Relaxed structures from a DFT study of Sb on As's site at the extrinsic stacking fault on (111) in GaAs (F-43m)

They can include metastable forms, forms that only their symmetry keeps from distorting, and reference structures, such as a clean host or a free molecule. Many lattices were held, and may come from another functional. Learned potentials proposed many of the starting structures, and made any amorphous part.

A periodic cell with the fault and a point defect at one site (83 As, 84 Ga and 1 Sb atoms), relaxed in r2SCAN:
168
Lattice="12.0318 -6.9465 0 0 13.8931 0 0 0 22.9622" pbc="T T T"
Ga 4.118 -0.061 0.025
Ga 2.006 3.596 0.025
Ga 11.926 6.884 0.024
As 6.021 -3.476 2.438
As 10.026 -3.474 2.438
As 8.026 -0.004 2.439
As 6.017 3.473 2.438
As 10.022 3.472 2.439
As 8.018 6.942 2.439
As 0.001 6.951 2.438
As 4.009 6.951 2.439
As 2.006 10.418 2.438
As 4.033 -0.013 2.469
As 2.006 3.496 2.469
As 12.012 6.934 2.468
Ga 12.029 -4.63 3.256
Ga 6.032 -1.168 3.279
Ga 10.031 -1.157 3.257
Ga 4.015 2.316 3.257
Ga 8.021 2.311 3.257
Ga 12.029 2.318 3.257
Ga 2.005 5.806 3.279
Ga 6.013 5.79 3.257
Ga 10.012 5.78 3.28
Ga 4.014 9.264 3.257
Ga 8.023 9.258 3.257
Ga 2.007 12.731 3.256
As 8.024 -4.634 5.712
As 2.007 -1.159 5.712
As 6.026 -1.164 5.728
As 10.03 -1.159 5.712
As 0 2.315 5.712
As 4.012 2.315 5.713
As 8.02 2.313 5.712
As 2.006 5.799 5.728
As 6.014 5.787 5.712
As 10.018 5.783 5.728
As 0 9.264 5.712
As 4.012 9.263 5.712
Ga 10.027 -5.79 6.538
Ga 4.013 -2.316 6.538
Ga 8.03 -2.321 6.543
Ga 2.007 1.157 6.534
Ga 6.018 1.156 6.538
Ga 10.027 1.157 6.534
Ga 0.002 4.631 6.538
Ga 4.011 4.631 6.538
Ga 8.015 4.626 6.544
Ga 2.006 8.113 6.544
Ga 6.017 8.103 6.534
Ga 0.001 11.577 6.538
As 10.028 -5.79 9.006
As 4.012 -2.316 9.006
As 8.026 -2.319 9.009
As 2.006 1.157 9.003
As 6.017 1.156 9.006
As 10.027 1.157 9.002
As 0.002 4.63 9.006
As 4.011 4.63 9.007
As 8.018 4.628 9.01
As 2.006 8.107 9.01
As 6.017 8.103 9.001
As 0.001 11.577 9.006
Ga 2.006 -1.158 9.824
Ga 6.018 -1.16 9.823
Ga 10.029 -1.157 9.824
Ga 0.001 2.314 9.824
Ga 4.011 2.314 9.824
Ga 8.023 2.312 9.825
Ga 12.03 2.315 9.824
Ga 2.006 5.79 9.824
Ga 6.015 5.79 9.825
Ga 10.025 5.787 9.824
Ga 4.014 9.261 9.824
Ga 8.021 9.258 9.824
As 2.007 -1.159 12.275
As 6.018 -1.159 12.276
As 10.028 -1.156 12.275
As 0.001 2.315 12.275
As 4.012 2.315 12.276
As 8.025 2.313 12.275
As 12.03 2.313 12.275
As 2.006 5.79 12.276
As 6.017 5.791 12.275
As 10.026 5.787 12.276
As 4.015 9.26 12.275
As 8.02 9.26 12.275
Ga 6.017 -3.474 13.101
Ga 10.024 -3.472 13.089
Ga 4.013 -0.002 13.097
Ga 8.022 -0.001 13.1
Ga 2.006 3.474 13.097
Ga 6.021 3.475 13.09
Ga 10.027 3.473 13.101
Ga 0.001 6.945 13.1
Ga 4.011 6.945 13.101
Ga 8.022 6.946 13.101
Ga 2.006 10.414 13.089
Ga 0 13.891 13.097
As 6.015 -3.474 15.57
As 10.017 -3.468 15.554
As 0.001 -0.002 15.565
As 4.012 -0.001 15.564
As 8.021 0.001 15.57
As 2.006 3.473 15.564
As 6.027 3.479 15.555
As 10.029 3.473 15.57
As 0 6.944 15.57
As 4.012 6.944 15.57
As 8.023 6.947 15.57
As 2.006 10.406 15.554
Ga 8.021 -4.63 16.389
Ga 12.019 -4.624 16.366
Ga 6.016 -1.158 16.388
Ga 10.026 -1.158 16.388
Ga 4.025 2.323 16.366
Ga 8.023 2.316 16.389
Ga 2.006 5.787 16.388
Ga 6.019 5.789 16.389
Ga 10.029 5.789 16.388
Ga 0.002 9.26 16.388
Ga 4.012 9.26 16.389
Ga 2.007 12.718 16.366
As 8.022 -4.632 18.844
As 12.014 -4.621 18.813
As 6.02 -1.161 18.845
As 10.028 -1.158 18.844
As 4.031 2.326 18.813
As 8.021 2.315 18.844
As 2.006 5.791 18.844
As 6.016 5.787 18.845
As 10.024 5.786 18.845
As 0.001 9.262 18.844
As 4.011 9.262 18.844
As 2.006 12.712 18.813
Ga 2.007 1.157 19.531
Ga 4.015 -2.315 19.663
Ga 8.025 -2.318 19.665
Ga 6.019 1.153 19.663
Ga 10.027 1.157 19.661
Ga 0.004 4.633 19.662
Ga 4.008 4.633 19.663
Ga 8.02 4.63 19.666
Ga 12.029 4.631 19.662
Ga 2.007 8.107 19.666
Ga 6.017 8.103 19.661
Ga 10.027 8.1 19.663
As 8.027 -2.32 22.122
As 12.017 -2.284 22.122
Sb 2.006 1.157 22.121
As 6.054 1.154 22.123
As 10.027 1.157 22.118
As 8.016 4.628 22.123
As 12.011 4.599 22.123
As 4.027 4.664 22.123
As 2.006 8.11 22.122
As 6.016 8.104 22.118
As 9.991 8.101 22.123
As 4.032 11.547 22.123
Ga 10.03 -3.475 22.946
Ga 8.044 -0.008 22.944
Ga 12.027 0.021 22.942
Ga 6.014 3.471 22.945
Ga 10.011 3.458 22.944
Ga 8.001 6.941 22.944
Ga 4.016 6.968 22.944
Ga 2.006 10.423 22.945
Ga 6.033 10.405 22.942
